Relaxed crystal structures

Pb(OH)2 (Pmn21), relaxed in r2SCAN+rVV10:
{"group": "Pmn2_1", "cell": {"a": 3.824, "b": 5.792, "c": 5.467}, "sites": [["Pb", "2a", 0, 0.1978, 0], ["O", "2a", 0, 0.1166, 0.4215], ["O", "2a", 0, 0.5702, 0.6494], ["H", "2a", 0, 0.2683, 0.4992], ["H", "2a", 0, 0.6405, 0.8101]]}

LiPbO(OH) (Pc), relaxed in r2SCAN+rVV10:
{"group": "Pc", "cell": {"a": 4.936, "b": 5.997, "c": 5.369, "beta": 119.27}, "sites": [["Pb", "2a", 0.28, 0.1923, 0.39], ["O", "2a", 0.8031, 0.3521, 0.1469], ["O", "2a", 0.1947, 0.1557, -0.0593], ["Li", "2a", 0.8698, 0.3664, 0.821], ["H", "2a", 0.6068, 0.2725, 0.0843]]}

Pb(OH)2 (P31m), relaxed in r2SCAN+rVV10:
{"group": "P31m", "cell": {"a": 6.247, "c": 3.661}, "sites": [["Pb", "2b", "1/3", "2/3", 0.841], ["O", "3c", 0.4013, 0, 0.4814], ["H", "3c", 0.2443, 0, 0.4054], ["O", "1a", 0, 0, 0.2694], ["H", "1a", 0, 0, 0.0055]]}

PbO (R3m), relaxed in r2SCAN+rVV10:
{"group": "R3m", "cell": {"a": 3.627, "c": 9.659}, "sites": [["Pb", "3a", 0, 0, 0], ["O", "3a", 0, 0, 0.4499]]}
